Relaxed crystal structures

RbK3O2 (P-4m2), relaxed in r2SCAN:
{"group": "P-4m2", "cell": {"a": 4.574, "c": 6.468}, "sites": [["Rb", "1a", 0, 0, 0], ["K", "1b", 0.5, 0.5, 0], ["K", "1c", 0.5, 0.5, 0.5], ["K", "1d", 0, 0, 0.5], ["O", "2g", 0, 0.5, 0.257]]}

K3TlO2 (P-4m2), relaxed in r2SCAN:
{"group": "P-4m2", "cell": {"a": 4.553, "c": 6.417}, "sites": [["Tl", "1a", 0, 0, 0], ["K", "1b", 0.5, 0.5, 0], ["K", "1c", 0.5, 0.5, 0.5], ["K", "1d", 0, 0, 0.5], ["O", "2g", 0, 0.5, 0.2534]]}

KBO2 (I-42d), relaxed in r2SCAN:
{"group": "I-42d", "cell": {"a": 4.852, "c": 6.796}, "sites": [["B", "4a", 0, 0, 0], ["K", "4b", 0, 0, 0.5], ["O", "8d", 0.0414, 0.25, 0.125]]}

K4HgO3 (C2/m), relaxed in r2SCAN:
{"group": "C2/m", "cell": {"a": 12.613, "b": 4.129, "c": 7.79, "beta": 119.31}, "sites": [["K", "4i", 0.1962, 0, 0.8166], ["K", "4i", 0.3895, 0, 0.5744], ["Hg", "2a", 0, 0, 0], ["O", "2c", 0, 0, 0.5], ["O", "4i", 0.1766, 0, 0.1848]]}

K3NaO2 (P-4m2), relaxed in r2SCAN:
{"group": "P-4m2", "cell": {"a": 4.379, "c": 6.185}, "sites": [["Na", "1a", 0, 0, 0], ["K", "1b", 0.5, 0.5, 0], ["K", "1c", 0.5, 0.5, 0.5], ["K", "1d", 0, 0, 0.5], ["O", "2g", 0, 0.5, 0.238]]}

RbK3O2 (P42/mcm), relaxed in r2SCAN:
{"group": "P4_2/mcm", "cell": {"a": 6.462, "c": 6.481}, "sites": [["Rb", "2b", 0, 0, 0.25], ["K", "2d", 0.5, 0.5, 0.25], ["K", "4e", 0, 0.5, 0.25], ["O", "4i", 0.2564, 0.2564, 0]]}

RbK3O2 (P4/nmm), relaxed in r2SCAN:
{"group": "P4/nmm", "origin": 1, "cell": {"a": 4.579, "c": 12.902}, "sites": [["Rb", "2a", 0, 0, 0], ["K", "4f", 0, 0, 0.2553], ["K", "2b", 0, 0, 0.5], ["O", "2c", 0, 0.5, 0.134], ["O", "2c", 0, 0.5, 0.6224]]}
